Relaxed point defects in LiGe3SbTe5 (R3m)

Each is one defect in a periodic cell, named by the atoms that it adds and removes. Nearby atoms may have rearranged, and its site needn't be the most stable one. Unless it was free, the lattice is the bulk crystal's, which may come from another functional.

One interstitial Ge atom (Ge22Li7Sb7Te35, charge +1, atomic moments summing to 0.6 μB), loosely relaxed in r2SCAN+rVV10:
71
Lattice="-8.4429 -7.3117 0 2.1107 -10.9676 0 0 -2.4372 17.7205" pbc="T T T"
Li -6.37 -10.943 -0.002
Li -6.305 -18.267 0.111
Li -4.112 -7.616 0.055
Te -5.952 -5.877 1.084
Te -6.334 -13.436 1.947
Te -2.028 -13.314 1.866
Te -4.214 -9.824 1.944
Te 0.003 -9.75 1.919
Te -1.995 -6.109 1.876
Te 0.015 -2.475 1.913
Ge -4.124 -4.814 3.082
Ge -6.612 -15.707 3.497
Ge -4.22 -12.311 3.509
Ge 0 -12.16 3.463
Ge -6.345 -8.926 3.456
Ge -2.177 -8.572 3.487
Ge -0.03 -4.903 3.471
Ge -6.505 -6.304 3.62
Te -2.128 -10.975 5.42
Te 0.019 -7.329 5.434
Te -2.181 -3.692 5.393
Te -4.254 -14.608 5.51
Te -6.341 -10.989 5.45
Te -4.212 -7.373 5.48
Te -6.427 -18.366 5.594
Ge -6.363 -13.449 6.978
Ge -2.195 -13.432 6.96
Ge -4.265 -9.784 6.957
Ge -0.109 -9.797 6.98
Ge -2.235 -6.103 6.99
Ge -0.148 -2.552 6.987
Ge -4.325 -17.175 7.079
Te -6.333 -15.827 8.929
Te -2.116 -15.83 8.902
Te -4.223 -12.192 8.939
Te -0.007 -12.187 8.934
Te -6.323 -8.515 8.93
Te -2.114 -8.523 8.933
Te -0.006 -4.892 8.941
Ge -4.277 -7.307 10.43
Ge -6.405 -18.302 10.47
Ge -4.3 -14.627 10.474
Ge -6.403 -11.029 10.454
Ge -2.178 -11.013 10.483
Ge -0.09 -7.347 10.455
Ge -2.187 -3.684 10.46
Te -2.073 -13.355 12.33
Te 0.042 -9.721 12.345
Te -4.178 -17.03 12.376
Te -6.301 -13.361 12.358
Te -4.182 -9.695 12.37
Te -2.074 -6.044 12.375
Te 0.022 -2.418 12.368
Sb -4.242 -12.169 14.143
Sb -6.367 -15.861 14.171
Sb -2.1 -15.842 14.194
Sb -0.009 -12.19 14.172
Sb -6.357 -8.544 14.175
Sb -2.134 -8.49 14.19
Sb 0.006 -4.875 14.221
Te -6.344 -18.222 16.036
Te -6.317 -10.948 16.042
Te -4.153 -7.207 15.995
Te -4.215 -14.543 16.072
Te 0.056 -14.546 16.111
Te -2.087 -10.896 16.077
Te 0.027 -7.258 16.097
Li -2.129 -13.369 17.632
Li -4.348 -16.826 17.69
Li 0.026 -9.785 17.687
Li -2.12 -6.15 17.71

One interstitial Ge atom (Ge22Li7Sb7Te35, charge +3, atomic moments summing to 0.6 μB), loosely relaxed in r2SCAN+rVV10:
71
Lattice="-8.4429 -7.3117 0 2.1107 -10.9676 0 0 -2.4372 17.7205" pbc="T T T"
Li -2.178 -3.741 0.023
Li -4.212 -14.678 0.05
Te -6.535 -6.282 1.732
Te -1.929 -6.287 1.739
Te -2.071 -13.233 1.792
Te -4.234 -9.748 1.848
Te -6.341 -13.402 1.858
Te 0.124 -9.759 1.879
Te -0.005 -2.544 1.862
Ge -4.237 -6.084 3.058
Ge -6.319 -15.749 3.428
Ge -4.317 -12.075 3.364
Ge 0.156 -12.103 3.38
Ge -6.455 -8.696 3.393
Ge -2.021 -8.73 3.401
Ge -0.011 -4.941 3.425
Ge -2.054 -14.796 3.907
Te -6.31 -18.277 5.398
Te -6.343 -10.999 5.395
Te -2.099 -11.018 5.388
Te -4.208 -7.4 5.428
Te -0.014 -7.344 5.4
Te -4.215 -14.58 5.475
Te -2.037 -3.648 5.465
Ge -4.216 -17.069 6.918
Ge -0.048 -9.797 6.893
Ge -2.119 -6.129 6.942
Ge -6.505 -13.367 7.012
Ge -4.23 -9.975 6.955
Ge 0.093 -2.277 7.031
Ge -2.125 -13.399 7.115
Te -6.319 -15.871 8.888
Te -4.182 -12.189 8.882
Te 0.016 -12.196 8.891
Te -6.323 -8.558 8.889
Te -2.084 -8.536 8.889
Te -4.216 -4.875 8.89
Te 0.007 -4.911 8.895
Ge -4.297 -14.724 10.45
Ge -2.138 -10.959 10.445
Ge -0.032 -7.354 10.434
Ge -2.191 -3.652 10.444
Ge -6.361 -18.306 10.453
Ge -6.406 -10.983 10.483
Ge -4.208 -7.357 10.451
Te -4.207 -17.06 12.321
Te -6.302 -13.401 12.334
Te -2.083 -13.401 12.336
Te -4.178 -9.74 12.31
Te -2.087 -6.092 12.312
Te 0.035 -2.451 12.315
Te 0.05 -9.757 12.352
Sb -6.345 -8.586 14.147
Sb -6.341 -15.887 14.194
Sb -2.147 -15.876 14.155
Sb -4.254 -12.235 14.156
Sb -0.04 -12.215 14.162
Sb -2.112 -8.519 14.155
Sb -0.021 -4.918 14.168
Te -6.264 -18.267 16.045
Te -0.021 -14.635 16.044
Te -6.333 -10.958 16.017
Te -2.089 -10.923 16.019
Te -4.205 -7.298 16.029
Te -4.175 -14.589 16.062
Te 0.013 -7.282 16.06
Li 0.092 -9.888 17.597
Li -4.265 -9.792 17.614
Li -0.079 -2.672 17.636
Li -6.311 -13.429 17.706
Li -2.101 -13.219 17.689

One interstitial Sb atom (Ge21Li7Sb8Te35, charge +1), relaxed in r2SCAN+rVV10:
71
Lattice="-8.4429 -7.3117 0 2.1107 -10.9676 0 0 -2.4372 17.7205" pbc="T T T"
Li 1.94 -10.938 0.01
Li -0.054 -7.449 0.053
Li -2.281 -3.58 0.052
Li -1.724 -10.731 0.155
Li -6.321 -9.02 0.778
Te -6.27 -13.526 1.819
Te -6.289 -6.258 1.826
Te -0.172 -2.561 1.826
Te -2.097 -13.5 1.91
Te -4.046 -9.798 1.937
Te -2.089 -6.18 1.864
Te 0.063 -9.811 1.963
Ge 0.03 -4.903 3.329
Ge -6.199 -16.105 3.419
Ge -4.16 -12.255 3.382
Ge 0.008 -12.294 3.441
Ge -4.132 -4.928 3.406
Ge -2.059 -8.532 3.463
Ge -6.173 -8.56 3.618
Te -6.337 -18.324 5.334
Te -2.113 -3.762 5.333
Te -4.218 -14.704 5.364
Te -6.341 -11.066 5.358
Te -2.133 -11.045 5.376
Te -4.233 -7.414 5.384
Te 0.031 -7.372 5.381
Ge -2.116 -13.513 6.839
Ge -4.245 -17.171 6.894
Ge -6.283 -13.526 6.885
Ge -4.23 -9.854 6.868
Ge -0.049 -9.785 6.877
Ge -2.002 -6.188 6.896
Ge 0.047 -2.587 6.865
Te -6.358 -15.897 8.817
Te -4.226 -12.251 8.845
Te -0.028 -12.231 8.824
Te -6.399 -8.6 8.818
Te -2.15 -8.59 8.842
Te -4.272 -4.937 8.829
Te -0.07 -4.927 8.781
Ge -6.381 -18.394 10.286
Ge -4.268 -14.669 10.307
Ge -2.148 -3.749 10.305
Ge -6.335 -11.161 10.389
Ge -2.047 -11.008 10.399
Ge -0.058 -7.425 10.355
Ge -4.362 -7.349 10.398
Te -4.391 -9.871 12.194
Te -2.154 -6.142 12.155
Te -0.062 -2.457 12.23
Te -4.301 -17.044 12.329
Te -6.358 -13.469 12.283
Te -2.114 -13.436 12.269
Te -0.036 -9.729 12.308
Sb -2.124 -15.997 13.988
Sb -2.248 -8.661 13.972
Sb -6.39 -8.518 14.035
Sb -0.069 -4.892 14.014
Sb -4.225 -12.265 14.088
Sb -0.036 -12.262 14.068
Sb -6.55 -15.716 14.677
Te -6.393 -11.009 15.879
Te -2.127 -10.88 15.923
Te -0.519 -7.356 15.897
Te 0.091 -14.605 15.979
Te -4.315 -7.333 15.958
Te -6.345 -18.222 16.09
Te -3.474 -14.43 16.326
Sb -6.113 -14.102 17.182
Li -4.014 -9.666 17.646
Li -4.126 -17.166 17.715

One interstitial Sb atom (Ge21Li7Sb8Te35, charge +3), loosely relaxed in r2SCAN+rVV10:
71
Lattice="-8.4429 -7.3117 0 2.1107 -10.9676 0 0 -2.4372 17.7205" pbc="T T T"
Li -6.349 -10.92 0.004
Li -4.2 -14.42 0.072
Li 1.954 -11.053 0.143
Li -4.009 -7.483 0.122
Te -6.254 -6.107 0.887
Te -6.319 -13.423 1.939
Te -2.009 -13.354 1.92
Te -4.184 -9.841 1.947
Te 0.006 -9.729 1.946
Te -2.047 -6.061 1.92
Te 0.065 -2.485 1.936
Ge -3.789 -4.61 3.424
Ge -6.662 -15.644 3.509
Ge -4.169 -12.285 3.541
Ge 0.071 -12.085 3.53
Ge -6.303 -9.005 3.466
Ge 0.018 -4.898 3.483
Ge -2.174 -8.557 3.55
Sb -6.224 -6.113 3.631
Te -2.103 -10.969 5.437
Te -6.313 -10.918 5.442
Te 0.033 -7.339 5.431
Te -2.155 -3.697 5.431
Te -6.398 -18.303 5.617
Te -4.211 -14.533 5.594
Te -4.087 -7.37 5.606
Ge -2.15 -13.375 7.022
Ge -4.197 -9.773 7.034
Ge -0.086 -9.79 7.02
Ge -6.369 -13.507 7.054
Ge -2.168 -6.044 7.115
Ge 0.055 -2.348 7.113
Ge -4.241 -17.111 7.181
Te -6.306 -15.786 8.928
Te -4.198 -12.178 8.943
Te 0.028 -12.18 8.936
Te -6.328 -8.514 8.904
Te -2.093 -8.514 8.943
Te -4.191 -4.86 8.919
Te 0.041 -4.885 8.939
Ge -6.396 -18.322 10.495
Ge -4.264 -14.578 10.507
Ge -6.365 -11.034 10.484
Ge -2.149 -10.981 10.515
Ge -4.201 -7.269 10.498
Ge -0.059 -7.31 10.474
Ge -2.157 -3.642 10.516
Te -2.052 -13.377 12.289
Te -6.286 -13.332 12.329
Te -4.17 -9.71 12.347
Te 0.047 -9.727 12.326
Te -2.09 -6.061 12.339
Te 0.03 -2.399 12.337
Te -4.182 -17.027 12.35
Sb -6.356 -15.857 14.187
Sb -2.113 -15.841 14.178
Sb -4.233 -12.167 14.176
Sb -0.002 -12.181 14.17
Sb -6.33 -8.517 14.154
Sb -2.117 -8.497 14.184
Sb 0.029 -4.87 14.224
Te -6.33 -18.197 15.975
Te -4.219 -14.567 16.041
Te -6.292 -10.97 15.971
Te -4.155 -7.233 15.968
Te 0.048 -14.567 16.077
Te -2.057 -10.882 16.073
Te 0.036 -7.242 16.075
Li -2.09 -13.341 17.599
Li 0.081 -9.754 17.703
Li -2.146 -6.156 17.697

One interstitial Sb atom (Ge21Li7Sb8Te35, charge +5), loosely relaxed in r2SCAN+rVV10:
71
Lattice="-8.4429 -7.3117 0 2.1107 -10.9676 0 0 -2.4372 17.7205" pbc="T T T"
Li -6.352 -11.023 0.03
Sb -4.198 -4.9 1.693
Te -2.006 -12.944 1.804
Te -6.7 -6.427 1.767
Te -6.22 -13.381 1.911
Te 0.005 -9.755 1.931
Te -4.222 -9.722 1.947
Te -1.726 -6.425 1.859
Te 0.016 -2.515 1.943
Ge -6.327 -15.842 3.4
Ge 0.106 -12.164 3.445
Ge -4.198 -12.141 3.41
Ge -2.092 -8.718 3.497
Ge -6.345 -8.64 3.508
Ge 0.08 -4.925 3.474
Ge -4.19 -4.906 4.387
Te -6.325 -18.262 5.449
Te -4.176 -14.639 5.447
Te -4.209 -7.333 5.448
Te -2.101 -3.672 5.384
Te -6.323 -11.023 5.479
Te -2.099 -10.988 5.496
Te 0.022 -7.305 5.486
Ge -4.308 -17.1 7.004
Ge -2.104 -13.38 7.037
Ge -4.242 -9.995 7.047
Ge -0.027 -9.763 6.968
Ge -2.089 -6.189 7.022
Ge -6.548 -13.375 7.104
Ge 0.17 -2.289 7.085
Te -6.31 -15.864 8.881
Te -2.117 -15.823 8.883
Te -4.181 -12.168 8.873
Te -0.004 -12.181 8.888
Te -6.352 -8.519 8.883
Te -2.106 -8.478 8.874
Te 0.004 -4.878 8.886
Ge -6.397 -18.293 10.432
Ge -4.268 -14.767 10.408
Ge -2.157 -11 10.446
Ge -4.186 -7.28 10.442
Ge -0.051 -7.299 10.436
Ge -2.218 -3.618 10.444
Ge -6.378 -10.992 10.482
Te -2.079 -6.074 12.245
Te -4.217 -17.024 12.293
Te -6.319 -13.374 12.282
Te -2.116 -13.357 12.269
Te -4.217 -9.679 12.267
Te 0.009 -9.701 12.311
Te 0.027 -2.414 12.293
Sb -6.355 -15.862 14.139
Sb -0.046 -12.158 14.081
Sb -4.273 -12.138 14.1
Sb -2.138 -8.475 14.148
Sb -0.022 -4.902 14.131
Sb -2.165 -15.822 14.158
Sb -6.372 -8.563 14.162
Te -0.011 -14.55 15.936
Te -4.197 -14.514 15.941
Te -6.35 -18.247 15.983
Te -6.353 -10.94 15.988
Te -2.107 -10.882 15.951
Te 0.008 -7.263 16.01
Te -4.24 -7.205 16.04
Li -4.462 -16.875 17.517
Li 1.966 -13.48 17.597
Li -2.098 -13.252 17.592
Li -4.245 -10.077 17.605
Li 0.042 -9.827 17.578
Li -1.875 -5.847 17.577

One interstitial Sb atom (Ge21Li7Sb8Te35, charge -1), loosely relaxed in r2SCAN+rVV10:
71
Lattice="-8.4429 -7.3117 0 2.1107 -10.9676 0 0 -2.4372 17.7205" pbc="T T T"
Li -6.333 -10.975 0.034
Li -4.3 -7.286 0.033
Li -2.082 -10.953 0.073
Li -0.126 -6.86 0.099
Li -2.029 -3.689 0.116
Li -8.207 -7.566 0.22
Li -4.032 -14.523 0.735
Te -6.345 -13.382 1.875
Te -1.987 -13.339 1.922
Te -4.207 -9.738 1.858
Te -6.319 -6.099 1.881
Te -2.131 -6.114 1.895
Te -0.001 -2.455 1.903
Te -0.117 -9.855 2.158
Ge -6.364 -15.883 3.432
Ge -4.231 -12.174 3.411
Ge -6.305 -8.555 3.443
Ge -4.207 -4.857 3.443
Ge -2.179 -8.559 3.497
Ge -0.025 -4.904 3.458
Ge 0.064 -12.213 3.579
Te -6.346 -10.935 5.341
Te -6.32 -18.263 5.368
Te -4.227 -14.594 5.36
Te -2.141 -10.956 5.399
Te -4.25 -7.285 5.364
Te -0.005 -7.296 5.371
Te -2.122 -3.689 5.405
Ge -4.227 -17.091 6.89
Ge -6.36 -13.4 6.858
Ge -2.154 -13.443 6.918
Ge -4.247 -9.769 6.901
Ge -0.044 -9.792 6.902
Ge -2.125 -6.137 6.899
Ge -0.045 -2.461 6.926
Te -6.324 -15.774 8.788
Te -2.115 -15.759 8.814
Te -4.233 -12.123 8.816
Te 0.017 -12.137 8.81
Te -6.343 -8.453 8.797
Te -2.11 -8.497 8.785
Te -0.022 -4.84 8.82
Ge -6.337 -18.196 10.332
Ge -4.236 -14.625 10.348
Ge -2.14 -3.63 10.341
Ge -6.372 -10.973 10.401
Ge -2.178 -10.925 10.394
Ge -0.018 -7.37 10.363
Ge -4.294 -7.334 10.358
Te -6.375 -13.241 12.132
Te -4.122 -9.627 12.1
Te -4.237 -17.001 12.156
Te -2.101 -6.018 12.214
Te -2.148 -13.344 12.252
Te 0.094 -9.712 12.271
Te 0 -2.312 12.33
Sb -4.26 -12.07 14.045
Sb 0.012 -4.811 13.986
Sb -2.096 -15.834 14.059
Sb -6.255 -15.734 14.123
Sb -2.064 -8.499 14.062
Sb -0.104 -12.215 14.231
Sb -6.262 -8.449 14.155
Te -0.146 -14.672 15.902
Te -4.202 -14.29 15.904
Te -2.332 -10.879 15.926
Te -6.395 -10.819 15.993
Te -3.96 -7.247 15.971
Te 0.062 -7.235 15.976
Sb -5.138 -17.513 16.084
Te 1.067 -11.528 16.858

One interstitial Sb atom (Ge21Li7Sb8Te35, charge -3), loosely relaxed in r2SCAN+rVV10:
71
Lattice="-8.4429 -7.3117 0 2.1107 -10.9676 0 0 -2.4372 17.7205" pbc="T T T"
Li 1.93 -10.871 0.005
Li -1.628 -10.948 0.117
Li -4.244 -7.423 0.14
Li 0.023 -7.196 0.091
Li -1.766 -3.204 0.056
Li -6.45 -10.931 0.22
Li -4.231 -14.54 1.081
Te -6.388 -6.239 1.815
Te -6.48 -13.438 1.866
Te -1.958 -13.437 1.897
Te -0.003 -9.77 1.941
Te -4.201 -9.691 1.96
Te -2.029 -6.193 2.023
Te 0.035 -2.49 1.958
Ge -4.117 -4.828 3.445
Ge -6.287 -15.782 3.463
Ge -4.07 -12.063 3.483
Ge 0.082 -12.103 3.53
Ge -6.241 -8.5 3.498
Ge -0.01 -4.86 3.529
Ge -2.068 -8.456 3.59
Te -4.274 -14.683 5.319
Te -6.357 -18.319 5.369
Te -6.317 -11.005 5.367
Te -2.135 -11.042 5.352
Te -4.238 -7.355 5.382
Te -0.002 -7.367 5.386
Te -2.155 -3.712 5.357
Ge -6.275 -13.363 6.95
Ge -2.092 -13.388 6.902
Ge -4.245 -9.725 6.918
Ge 0.07 -9.731 6.94
Ge -2.088 -6.154 6.946
Ge -0.006 -2.418 6.876
Ge -4.25 -16.964 6.953
Te -6.428 -15.889 8.741
Te -4.318 -12.271 8.746
Te -0.123 -12.29 8.709
Te -6.349 -8.619 8.742
Te -4.294 -4.953 8.735
Te -2.141 -8.52 8.787
Te -0.032 -4.904 8.793
Ge -4.25 -7.333 10.243
Ge -6.385 -18.252 10.331
Ge -4.268 -14.669 10.324
Ge -6.363 -11.01 10.299
Ge -2.161 -3.609 10.416
Ge -2.112 -11.079 10.477
Ge -0.18 -7.233 10.485
Te -4.351 -17.246 11.982
Te -2.257 -13.446 12.022
Te -0.079 -9.887 12.043
Te -0.151 -2.513 12.07
Te -6.349 -13.41 12.199
Te -2.234 -6.04 12.247
Te -4.22 -9.72 12.381
Sb -6.164 -15.849 13.923
Sb -0.162 -12.311 13.949
Sb -0.136 -4.903 13.988
Sb -1.99 -8.499 14.106
Sb -6.521 -8.549 14.173
Sb -4.309 -12.072 14.333
Sb -3.296 -15.517 14.541
Te -6.729 -18.311 15.792
Te 0.076 -14.588 15.931
Te -2.033 -10.96 15.864
Te 0.317 -7.294 15.903
Te -6.33 -10.83 16.04
Sb -3.67 -17.678 16.261
Te -3.207 -7.578 16.623
Te -4.006 -13.938 16.781

One interstitial Sb atom (Ge21Li7Sb8Te35, charge +2, atomic moments summing to 0.6 μB), relaxed in r2SCAN+rVV10:
71
Lattice="-8.4429 -7.3117 0 2.1107 -10.9676 0 0 -2.4372 17.7205" pbc="T T T"
Li -6.346 -10.948 0.017
Li 0.047 -7.304 0.012
Li -2.141 -3.711 0
Li -4.195 -14.424 0.071
Li 1.9 -11.099 0.123
Li -3.998 -7.493 0.129
Te -6.317 -6.173 0.74
Te -6.308 -13.423 1.944
Te -2.022 -13.384 1.936
Te -4.187 -9.833 1.943
Te -2.072 -6.07 1.941
Te 0.004 -9.722 1.955
Te 0.066 -2.483 1.952
Ge -6.651 -15.668 3.537
Ge -4.168 -12.29 3.526
Ge 0.041 -12.114 3.523
Ge -6.298 -8.998 3.485
Ge -2.161 -8.547 3.535
Sb -6.29 -6.142 3.452
Ge 0.014 -4.906 3.491
Ge -3.856 -4.672 3.532
Te -2.092 -10.956 5.447
Te -6.302 -10.923 5.458
Te 0.011 -7.318 5.476
Te -2.066 -3.639 5.507
Te -6.394 -18.3 5.613
Te -4.18 -14.55 5.57
Te -4.088 -7.314 5.603
Ge -6.342 -13.501 7.034
Ge -2.129 -13.379 7.022
Ge -0.064 -9.799 7.034
Ge -4.181 -9.729 7.022
Ge -4.234 -17.124 7.105
Ge -2.123 -6.041 7.106
Ge 0.001 -2.398 7.08
Te -6.302 -15.772 8.924
Te -2.074 -15.81 8.928
Te -4.189 -12.162 8.946
Te -6.316 -8.486 8.919
Te 0.062 -4.865 8.95
Te 0.038 -12.163 8.953
Te -2.099 -8.504 8.958
Ge -6.371 -18.306 10.492
Ge -4.242 -14.582 10.491
Ge -6.342 -11.014 10.481
Ge -2.14 -10.983 10.519
Ge -4.237 -7.295 10.469
Ge -0.04 -7.307 10.469
Ge -2.159 -3.655 10.51
Te -2.045 -13.371 12.289
Te -6.287 -13.322 12.318
Te 0.043 -9.707 12.336
Te -2.089 -6.057 12.345
Te -4.186 -17.02 12.368
Te -4.171 -9.696 12.357
Te 0.038 -2.382 12.352
Sb -6.357 -15.851 14.186
Sb -2.109 -15.847 14.181
Sb -4.233 -12.176 14.173
Sb 0 -12.175 14.158
Sb -6.334 -8.52 14.161
Sb -2.119 -8.498 14.194
Sb 0.022 -4.888 14.2
Te -6.362 -18.158 15.967
Te -6.293 -11.001 15.958
Te -4.144 -7.206 15.988
Te -4.204 -14.554 16.062
Te 0.039 -14.56 16.068
Te -2.068 -10.889 16.078
Te 0.024 -7.235 16.09
Li -2.081 -13.375 17.637

One interstitial Te atom (Ge21Li7Sb7Te36, charge +2), loosely relaxed in r2SCAN+rVV10:
71
Lattice="-8.4429 -7.3117 0 2.1107 -10.9676 0 0 -2.4372 17.7205" pbc="T T T"
Li -4.221 -14.661 0.011
Li -6.329 -11.005 0.019
Li 0.067 -7.668 0.037
Li -2.167 -10.983 0.063
Te -1.172 -5.397 1.047
Te -3.3 -6.854 1.889
Te -2.07 -13.48 2.014
Te -6.159 -13.444 1.977
Te -0.082 -9.801 1.957
Te -6.624 -6.045 2.041
Te 0.151 -2.314 1.996
Te -4.288 -10.057 2.051
Ge 0.203 -4.754 3.332
Ge -6.541 -15.878 3.529
Ge -0.032 -12.291 3.538
Ge -2.255 -8.898 3.513
Ge -4.217 -12.349 3.574
Ge -6.367 -8.501 3.557
Ge -4.534 -4.884 3.587
Te -2.148 -3.708 5.409
Te -6.31 -18.276 5.484
Te -4.297 -14.66 5.545
Te -6.323 -10.971 5.492
Te -2.083 -11.037 5.512
Te -4.238 -7.377 5.53
Te -0.118 -7.297 5.454
Ge -2.197 -6.169 6.944
Ge -0.087 -2.509 6.924
Ge -4.278 -17.137 7.007
Ge -2.125 -13.523 6.962
Ge -6.486 -13.438 6.97
Ge -4.298 -9.822 7.021
Ge -0.074 -9.747 6.988
Te -6.318 -15.817 8.929
Te -2.097 -15.816 8.947
Te -4.215 -12.188 8.943
Te -0.011 -12.176 8.913
Te -6.33 -8.522 8.919
Te -2.094 -8.51 8.919
Te 0.005 -4.854 8.926
Ge -6.394 -18.322 10.398
Ge -4.262 -14.641 10.43
Ge -2.152 -10.987 10.415
Ge -0.049 -7.314 10.417
Ge -6.376 -11 10.456
Ge -4.291 -7.348 10.464
Ge -2.183 -3.671 10.453
Te -4.16 -17.031 12.343
Te -6.292 -13.343 12.345
Te -2.099 -6.052 12.346
Te 0.053 -2.325 12.297
Te -2.079 -13.349 12.361
Te -4.193 -9.7 12.359
Te 0.033 -9.682 12.371
Sb -2.128 -15.824 14.144
Sb -0.017 -4.823 14.104
Sb -6.324 -15.828 14.201
Sb -4.257 -12.206 14.198
Sb -0.018 -12.138 14.151
Sb -6.351 -8.516 14.166
Sb -2.131 -8.533 14.176
Te 0.132 -7.136 15.876
Te -6.298 -18.174 16.079
Te -4.185 -14.543 16.08
Te 0.032 -14.505 16.05
Te -6.399 -10.95 16.076
Te -2.06 -10.935 16.059
Te -4.231 -7.222 16.065
Li -4.293 -9.753 17.155
Li -2.475 -5.73 17.622
Li 2.069 -13.381 17.682

One interstitial Te atom (Ge21Li7Sb7Te36, charge +4), loosely relaxed in r2SCAN+rVV10:
71
Lattice="-8.4429 -7.3117 0 2.1107 -10.9676 0 0 -2.4372 17.7205" pbc="T T T"
Li -4.263 -14.367 0.041
Li -6.376 -11.035 0.008
Li 0.011 -7.35 0.024
Li 1.961 -11.06 0.098
Li -3.964 -7.658 0.151
Te -6.127 -6.113 0.686
Te -2.047 -13.368 1.911
Te -2.095 -6.066 1.941
Te 0.016 -2.497 1.886
Te -6.318 -13.488 1.973
Te -4.211 -9.86 1.97
Te -0.008 -9.697 1.964
Ge -6.362 -9.176 3.413
Te -6.297 -6.42 3.377
Ge -4.206 -12.361 3.525
Ge -0.008 -12.112 3.486
Ge -0.023 -4.972 3.466
Ge -3.875 -4.629 3.539
Ge -2.161 -8.559 3.556
Ge -6.645 -15.728 3.65
Te -2.114 -10.967 5.447
Te -4.226 -14.596 5.527
Te -6.33 -10.947 5.476
Te -0.045 -7.282 5.491
Te -2.123 -3.651 5.467
Te -6.456 -18.257 5.627
Te -4.161 -7.37 5.595
Ge -6.373 -13.554 7.033
Ge -2.179 -13.424 6.998
Ge -4.217 -9.793 7.019
Ge -0.136 -9.802 7.027
Ge -4.301 -17.131 7.094
Ge -2.232 -6.044 7.102
Ge -0.006 -2.385 7.11
Te -6.324 -15.763 8.92
Te -2.13 -15.8 8.917
Te -4.224 -12.158 8.93
Te -0.018 -12.159 8.922
Te -6.329 -8.498 8.897
Te -2.127 -8.483 8.939
Te 0.004 -4.849 8.902
Ge -6.413 -18.357 10.454
Ge -4.289 -14.595 10.493
Ge -6.393 -11.01 10.451
Ge -2.178 -10.983 10.504
Ge -4.229 -7.285 10.465
Ge -0.078 -7.331 10.461
Ge -2.198 -3.698 10.474
Te -4.222 -17.008 12.336
Te -6.313 -13.313 12.294
Te -2.071 -13.33 12.272
Te -4.221 -9.682 12.301
Te 0.019 -9.707 12.28
Te -2.134 -6.057 12.299
Te 0 -2.371 12.303
Sb -6.39 -15.845 14.147
Sb -2.137 -15.843 14.137
Sb -4.253 -12.168 14.132
Sb -6.375 -8.53 14.125
Sb -2.143 -8.528 14.141
Sb -0.023 -12.204 14.162
Sb 0.009 -4.899 14.189
Te -6.352 -10.992 15.932
Te -4.175 -7.198 15.909
Te -6.354 -18.14 15.972
Te 0.041 -14.564 16.042
Te -4.242 -14.535 15.977
Te -2.1 -10.898 16.021
Te -0.02 -7.231 16.032
Li -2.06 -13.414 17.638
Li -2.208 -6.229 17.702

One interstitial Te atom (Ge21Li7Sb7Te36, charge -2), relaxed in r2SCAN+rVV10:
71
Lattice="-8.4429 -7.3117 0 2.1107 -10.9676 0 0 -2.4372 17.7205" pbc="T T T"
Li -4.315 -7.496 0.026
Li -0.009 -0.105 0.045
Li 0.022 -7.391 0.061
Li -1.974 -10.948 0.208
Li -7.044 -11.327 0.259
Li -4.075 -14.695 1.09
Te -6.318 -13.43 1.946
Te -1.903 -13.32 1.894
Te 0.075 -9.727 1.907
Te -6.266 -6.219 1.919
Te -2.001 -6.087 1.881
Te 0.069 -2.392 1.952
Te -4.088 -9.566 2.125
Ge -4.137 -12.143 3.43
Ge -6.313 -15.918 3.484
Ge 0.032 -12.158 3.511
Ge -4.173 -5.005 3.466
Ge -0.024 -4.904 3.473
Ge -6.311 -8.605 3.58
Ge -2.033 -8.475 3.566
Te -4.154 -14.616 5.345
Te -6.282 -18.25 5.404
Te -6.251 -10.972 5.38
Te -2.046 -10.941 5.381
Te 0.094 -7.289 5.398
Te -4.155 -7.241 5.386
Te -2.047 -3.628 5.375
Ge -4.242 -17.034 6.946
Ge -6.334 -13.487 6.948
Ge -2.106 -13.495 6.911
Ge -4.225 -9.829 6.919
Ge 0.035 -9.797 6.95
Ge -2.089 -6.12 6.92
Ge 0.011 -2.489 6.917
Te -6.297 -15.808 8.801
Te -4.168 -12.111 8.772
Te 0.081 -12.144 8.772
Te -6.275 -8.524 8.834
Te -2.06 -8.415 8.807
Te -4.179 -4.859 8.795
Te 0.109 -4.866 8.765
Ge -2.087 -10.964 10.238
Ge -6.308 -18.275 10.374
Ge -4.208 -14.695 10.369
Ge -6.363 -11.008 10.362
Ge -2.144 -3.739 10.391
Ge -4.219 -7.453 10.492
Ge -0.092 -7.251 10.479
Te -2.01 -13.301 11.86
Te -4.194 -16.959 12.188
Te -4.198 -9.763 12.238
Te 0.045 -9.73 12.223
Te -2.113 -6.026 12.191
Te 0.07 -2.419 12.221
Te -6.273 -13.431 12.307
Sb -0.024 -12.227 14.042
Sb -6.355 -16.047 14.07
Sb -2.377 -15.279 14.11
Sb -2.232 -8.581 14.113
Sb -0.006 -4.94 14.091
Sb -6.311 -8.638 14.154
Sb -4.021 -12.748 14.264
Te -6.549 -18.4 15.862
Te -6.492 -10.859 15.95
Te -2.009 -10.934 15.908
Te -0.069 -7.293 15.925
Te -0.122 -14.556 15.989
Te -4.114 -7.682 16.134
Te -4.025 -16.221 16.325
Te -4.597 -13.589 16.968
Li -2.203 -6.169 17.653
